Relaxed crystal structures

Ca2Cu2Si (C2/c), relaxed in r2SCAN:
{"group": "C2/c", "cell": {"a": 9.236, "b": 5.514, "c": 7.836, "beta": 102.12}, "sites": [["Ca", "8f", 0.1535, 0.1235, 0.1558], ["Cu", "8f", 0.1246, 0.3745, 0.5015], ["Si", "4e", 0, 0.6254, 0.25]]}

CaCuSb (P63/mmc), relaxed in r2SCAN:
{"group": "P6_3/mmc", "cell": {"a": 4.432, "c": 8.238}, "sites": [["Ca", "2a", 0, 0, 0], ["Cu", "2c", "1/3", "2/3", 0.25], ["Sb", "2d", "1/3", "2/3", 0.75]]}

CaCuSn (P63/mmc), relaxed in r2SCAN:
{"group": "P6_3/mmc", "cell": {"a": 4.566, "c": 7.492}, "sites": [["Ca", "2a", 0, 0, 0], ["Cu", "2c", "1/3", "2/3", 0.25], ["Sn", "2d", "1/3", "2/3", 0.75]]}

CaCuBi (P63/mmc), relaxed in r2SCAN:
{"group": "P6_3/mmc", "cell": {"a": 4.554, "c": 8.299}, "sites": [["Ca", "2a", 0, 0, 0], ["Cu", "2c", "1/3", "2/3", 0.25], ["Bi", "2d", "1/3", "2/3", 0.75]]}

Ca2CuZnSn2 (P3m1), relaxed in r2SCAN:
{"group": "P3m1", "cell": {"a": 4.583, "c": 7.629}, "sites": [["Ca", "1a", 0, 0, 0], ["Ca", "1a", 0, 0, 0.4849], ["Cu", "1b", "1/3", "2/3", 0.2873], ["Sn", "1c", "2/3", "1/3", 0.2246], ["Zn", "1c", "2/3", "1/3", 0.8011], ["Sn", "1b", "1/3", "2/3", 0.7171]]}

Ca2CuGe2As (P3m1), relaxed in r2SCAN:
{"group": "P3m1", "cell": {"a": 4.092, "c": 8.921}, "sites": [["Ca", "1a", 0, 0, 0.228], ["Ca", "1a", 0, 0, 0.7751], ["Cu", "1b", "1/3", "2/3", 0.0029], ["As", "1c", "2/3", "1/3", 0.0047], ["Ge", "1b", "1/3", "2/3", 0.4408], ["Ge", "1c", "2/3", "1/3", 0.5538]]}

Ca2CuZnGeAs (P-6m2), relaxed in r2SCAN:
{"group": "P-6m2", "cell": {"a": 4.204, "c": 8.123}, "sites": [["Ca", "2g", 0, 0, 0.2421], ["Cu", "1c", "1/3", "2/3", 0], ["As", "1e", "2/3", "1/3", 0], ["Ge", "1d", "1/3", "2/3", 0.5], ["Zn", "1f", "2/3", "1/3", 0.5]]}

Ca4Cu2ZnSn5 (Pm), relaxed in r2SCAN:
{"group": "Pm", "cell": {"a": 7.648, "b": 4.649, "c": 8.112, "beta": 88.79}, "sites": [["Ca", "1a", 0, 0, 0], ["Ca", "1a", 0.4864, 0, 0.0873], ["Ca", "1b", 0.4916, 0.5, 0.5062], ["Ca", "1b", 0.0187, 0.5, 0.5919], ["Cu", "1a", 0.178, 0, 0.381], ["Sn", "1a", 0.8044, 0, 0.4255], ["Sn", "1a", 0.2876, 0, 0.7009], ["Cu", "1a", 0.6503, 0, 0.7174], ["Zn", "1b", 0.3099, 0.5, 0.8833], ["Sn", "1b", 0.6969, 0.5, 0.8592], ["Sn", "1b", 0.2071, 0.5, 0.2137], ["Sn", "1b", 0.7893, 0.5, 0.2065]]}

Ca2CuGe2As (R3m), relaxed in r2SCAN:
{"group": "R3m", "cell": {"a": 4.095, "c": 27.044}, "sites": [["Ca", "3a", 0, 0, 0.0741], ["Ca", "3a", 0, 0, 0.9276], ["Cu", "3a", 0, 0, 0.6685], ["As", "3a", 0, 0, 0.3322], ["Ge", "3a", 0, 0, 0.8106], ["Ge", "3a", 0, 0, 0.5165]]}

Ca2CuSnGeAs (R3m), relaxed in r2SCAN:
{"group": "R3m", "cell": {"a": 4.2, "c": 27.381}, "sites": [["Ca", "3a", 0, 0, 0.0702], ["Ca", "3a", 0, 0, 0.9282], ["Cu", "3a", 0, 0, 0.667], ["As", "3a", 0, 0, 0.3295], ["Ge", "3a", 0, 0, 0.8022], ["Sn", "3a", 0, 0, 0.5125]]}

Ca2CuSn2As (R3m), relaxed in r2SCAN:
{"group": "R3m", "cell": {"a": 4.3, "c": 28.21}, "sites": [["Ca", "3a", 0, 0, 0.0674], ["Ca", "3a", 0, 0, 0.9314], ["Cu", "3a", 0, 0, 0.6673], ["As", "3a", 0, 0, 0.3316], ["Sn", "3a", 0, 0, 0.8067], ["Sn", "3a", 0, 0, 0.5215]]}

Ca2CuSnGeAs (P63mc), relaxed in r2SCAN:
{"group": "P6_3mc", "cell": {"a": 4.196, "c": 18.222}, "sites": [["Ca", "2a", 0, 0, 0.108], ["Ca", "2a", 0, 0, 0.3942], ["Cu", "2b", "1/3", "2/3", 0.0016], ["As", "2b", "1/3", "2/3", 0.4972], ["Ge", "2b", "1/3", "2/3", 0.206], ["Sn", "2b", "1/3", "2/3", 0.7715]]}

Ca2CuSnGeAs (P21/m), relaxed in r2SCAN:
{"group": "P2_1/m", "cell": {"a": 7.814, "b": 4.102, "c": 9.537, "beta": 102.94}, "sites": [["Ca", "2e", -0.0457, 0.25, 0.8121], ["Ca", "2e", 0.4448, 0.25, 0.8083], ["Cu", "2e", 0.2733, 0.25, 0.0762], ["As", "2e", 0.7681, 0.25, 0.0617], ["Ge", "2e", 0.3383, 0.25, 0.3325], ["Sn", "2e", 0.7002, 0.25, 0.4856]]}

Ca2CuInGeAs (P21/m), relaxed in r2SCAN:
{"group": "P2_1/m", "cell": {"a": 7.144, "b": 4.233, "c": 8.627, "beta": 91.45}, "sites": [["Ca", "2e", 0.0148, 0.25, 0.7146], ["Ca", "2e", 0.4994, 0.25, 0.8284], ["Cu", "2e", 0.1565, 0.25, 0.0763], ["As", "2e", 0.7904, 0.25, 0.068], ["Ge", "2e", 0.2753, 0.25, 0.3586], ["In", "2e", 0.671, 0.25, 0.4423]]}

Ca2CuSnGeAs (P63mc), relaxed in r2SCAN:
{"group": "P6_3mc", "cell": {"a": 4.183, "c": 18.744}, "sites": [["Ca", "2b", "1/3", "2/3", 0.1055], ["Ca", "2b", "1/3", "2/3", 0.8968], ["Cu", "2b", "1/3", "2/3", 0.5009], ["As", "2a", 0, 0, 0.0002], ["Ge", "2b", "1/3", "2/3", 0.7131], ["Sn", "2b", "1/3", "2/3", 0.2793]]}
